Relaxed surfaces of TiRb2Si3O9 (P63/m)

Miller indices refer to the conventional cell with roughly a = 6.9 Å, c = 9.9 Å. A slab's termination, or an adsorbate's site, needn't be the most stable one. Unless it was free, the lattice is the bulk crystal's, which may come from another functional.

A (10-10) slab (36 O, 8 Rb, 12 Si and 4 Ti atoms), relaxed in r2SCAN:
60
Lattice="6.9047 0 0 0 9.9896 0 0 0 27.813" pbc="T T F"
O 5.147 7.492 8.247
Rb 0.092 5.543 8.823
Rb 0.092 9.442 8.823
O 0.018 2.497 8.923
Si 3.811 7.492 9.025
O 2.994 6.153 9.326
O 2.994 8.832 9.326
O 4.686 1.148 9.764
O 4.686 3.846 9.764
Si 5.533 2.497 9.907
Si 1.063 2.497 10.249
O 1.891 1.141 10.431
O 1.891 3.854 10.431
Ti 3.476 0.057 10.817
Ti 3.476 4.938 10.817
O 4.996 6.144 11.132
O 4.996 8.841 11.132
O 6.587 2.497 11.236
O 0.3 7.492 11.375
Si 5.599 7.492 11.74
O 2.453 6.107 12.051
O 2.453 8.877 12.051
Si 1.683 7.492 12.263
O 3.929 1.136 12.377
O 3.929 3.859 12.377
Rb 0.011 0.512 13.073
Rb 0.011 4.483 13.073
Si 3.733 2.497 13.19
O 5.508 7.492 13.391
O 1.184 7.492 13.859
O 2.268 2.497 13.954
O 4.849 2.497 14.422
Si 6.624 7.492 14.623
Rb 3.441 5.506 14.74
Rb 3.441 9.478 14.74
O 6.428 6.13 15.436
O 6.428 8.854 15.436
Si 1.769 2.497 15.55
O 0.999 1.112 15.762
O 0.999 3.882 15.762
Si 4.758 2.497 16.073
O 3.152 2.497 16.438
O 3.77 7.492 16.576
O 5.361 1.149 16.681
O 5.361 3.846 16.681
Ti 6.882 5.052 16.996
Ti 6.882 9.932 16.996
O 1.561 6.136 17.382
O 1.561 8.848 17.382
Si 2.39 7.492 17.564
Si 4.824 7.492 17.906
O 5.671 6.143 18.049
O 5.671 8.841 18.049
O 0.458 1.158 18.487
O 0.458 3.837 18.487
Si 6.546 2.497 18.788
O 3.434 7.492 18.89
Rb 3.36 0.548 18.99
Rb 3.36 4.447 18.99
O 5.21 2.497 19.566

A (10-10) slab (36 O, 8 Rb, 12 Si and 4 Ti atoms), relaxed in r2SCAN with the first 21 atoms held:
60
Lattice="6.9047 0 0 0 9.9896 0 0 0 28.128" pbc="T T F"
Ti 3.452 0 11.936
Ti 3.452 4.995 11.936
O 5.035 6.124 12.141
O 5.035 8.861 12.141
O 0.318 7.492 12.442
Si 5.591 7.492 12.756
O 2.484 6.124 13.205
O 2.484 8.861 13.205
O 4.066 1.129 13.41
O 4.066 3.866 13.41
Si 1.673 7.492 13.379
Rb 0 0.586 13.93
Rb 0 4.409 13.93
Si 3.812 2.497 14.198
O 5.457 7.492 14.398
O 2.323 2.497 14.903
O 1.13 7.492 14.949
O 4.9 2.497 15.455
Si 6.545 7.492 15.654
Rb 3.452 5.581 15.923
Rb 3.452 9.403 15.923
Rb 3.335 0.504 8.192
Rb 3.335 4.491 8.192
O 1.956 7.492 8.465
O 5.332 2.497 8.705
O 4.567 7.492 8.939
O 1.798 2.497 9.37
Si 3.098 7.492 9.613
Rb 6.833 5.584 9.897
Rb 6.833 9.401 9.897
Si 5.211 2.497 10.305
O 2.868 6.134 10.501
O 2.868 8.85 10.501
O 4.462 1.12 10.744
O 4.462 3.875 10.744
Si 1.406 2.497 10.918
O 6.656 2.497 11.113
O 1.876 1.141 11.709
O 1.876 3.854 11.709
Si 1.817 2.497 16.491
O 1.024 1.11 16.716
O 1.024 3.885 16.716
O 6.197 6.312 16.694
O 6.197 8.672 16.694
Si 4.792 2.497 17.114
O 3.182 2.497 17.398
O 5.427 1.152 17.727
O 5.427 3.843 17.727
O 4.031 7.492 17.992
Ti 0.054 0.18 18.172
Ti 0.054 4.814 18.172
O 1.783 6.101 18.205
Si 5.705 7.492 18.159
O 1.783 8.883 18.205
Si 2.456 7.492 18.318
O 6.104 6.2 19.073
O 6.104 8.784 19.073
O 0.688 1.186 19.574
O 0.688 3.809 19.574
Si 1.2 2.497 20.361

A (10-11) slab (72 O, 16 Rb, 24 Si and 8 Ti atoms), relaxed in r2SCAN with the first 40 atoms held:
120
Lattice="12.1435 0 0 -3.9259 13.2395 0 0 0 26.1614" pbc="T T F"
Ti 0.183 3.655 11.672
Ti -1.78 10.275 11.672
Rb 5.772 1.712 12.226
Rb 3.809 8.331 12.226
Si 9.26 2.371 12.33
Si 7.297 8.991 12.33
O 1.461 2.383 12.427
O 10.847 2.576 12.356
O 3.914 5.402 12.393
O -0.502 9.003 12.427
O 8.884 9.196 12.356
O 1.951 12.022 12.393
O 8.49 3.696 12.934
O 6.527 10.315 12.934
Rb 9.881 6.531 13.081
Rb 7.918 13.151 13.081
O 0.212 4.674 13.339
O -1.751 11.294 13.339
O 3.061 0.575 13.388
O 8.951 1.144 13.407
O 1.098 7.195 13.388
O 6.988 7.764 13.407
Si 2.442 2.094 13.657
O 6.12 4.405 13.728
Si 0.479 8.714 13.657
O 4.157 11.025 13.728
O 3.712 3.051 13.833
O 1.749 9.671 13.833
Ti 4.292 4.874 14.237
Si 1.021 5.759 14.192
Ti 2.329 11.493 14.237
Si -0.942 12.379 14.192
Si 7.562 3.988 14.282
Si 5.599 10.607 14.282
O 6.834 0.076 14.641
O 4.871 6.696 14.641
O 2.463 5.342 14.745
O 0.5 11.962 14.745
Si 8.105 1.033 14.816
Si 6.142 7.653 14.816
Rb -0.49 10.367 7.868
O 2.001 9.335 7.959
O 4.929 4.507 8.086
O 2.455 12.013 8.077
O 5.044 1.628 8.409
O 5.494 7.292 8.371
O 7.546 1.013 8.593
O -1.845 6.744 8.644
O 0.215 0.024 8.686
Si 6.131 0.282 8.727
O 10.138 1.766 8.653
Si 4.728 5.992 8.668
O 7.963 8.394 8.691
Si 2.879 10.406 8.682
O 4.507 10.006 8.904
Si 5.212 3.141 9.082
Ti 8.518 2.49 9.23
O 9.103 4.283 9.154
Ti 6.3 9.198 9.159
O 7.057 10.874 9.238
Si 9.312 7.869 9.446
Si 11.422 1.225 9.459
O 6.696 3.31 9.605
Si 9.955 5.509 9.745
Si 7.977 12.091 9.793
O 3.725 6 9.901
O -1.916 9.067 9.997
O 0.156 2.392 10.09
Rb 0.753 7.452 10.086
O 1.529 13.109 10.156
Rb 2.586 0.822 10.335
O 4.146 3.456 10.336
O 2.35 10.585 10.267
O 10.945 0.006 10.545
O 8.942 6.638 10.537
O -1.005 5.029 10.716
O -2.989 11.582 10.746
O -0.231 11.251 10.849
O 8.61 1.911 10.945
O 1.741 4.623 10.932
O 6.481 8.67 10.928
Si 3.314 4.773 11.029
Si 1.326 11.653 10.984
Rb 4.62 12.155 11.214
Rb 6.652 5.56 11.378
O 1.498 1.951 14.993
O 8.421 5.095 15.04
O -0.455 8.524 14.992
O 6.5 11.675 15.049
O 7.632 2.578 15.118
O 5.617 9.184 15.104
Rb 11.06 3.164 15.476
O 0.014 6.003 15.466
O -1.927 12.665 15.485
Rb 9.221 9.802 15.553
O 8.822 0.407 16.124
O 5.043 4.722 16.088
O 6.863 7.067 16.125
O 3.086 11.307 16.092
Si 1.404 0.802 16.238
Si -0.544 7.374 16.256
O 11.931 0.551 16.431
O 9.972 7.143 16.454
Rb 2.839 8.334 16.618
Ti 8.788 5.672 16.813
Ti 6.855 12.282 16.806
Si 5.806 5.884 17.006
Si 3.884 12.438 17.016
O 9.731 4.447 17.441
O 2.245 1.277 17.466
Rb 2.616 4.088 17.461
O 0.326 7.799 17.468
O 7.859 11.116 17.464
Rb 0.375 12.552 17.597
O 7.139 5.245 17.728
O 5.232 11.752 17.677
O 4.811 6.742 17.865
O 6.877 0.013 17.974
Rb 7.724 2.556 18.291
Rb 6.116 9.15 18.484
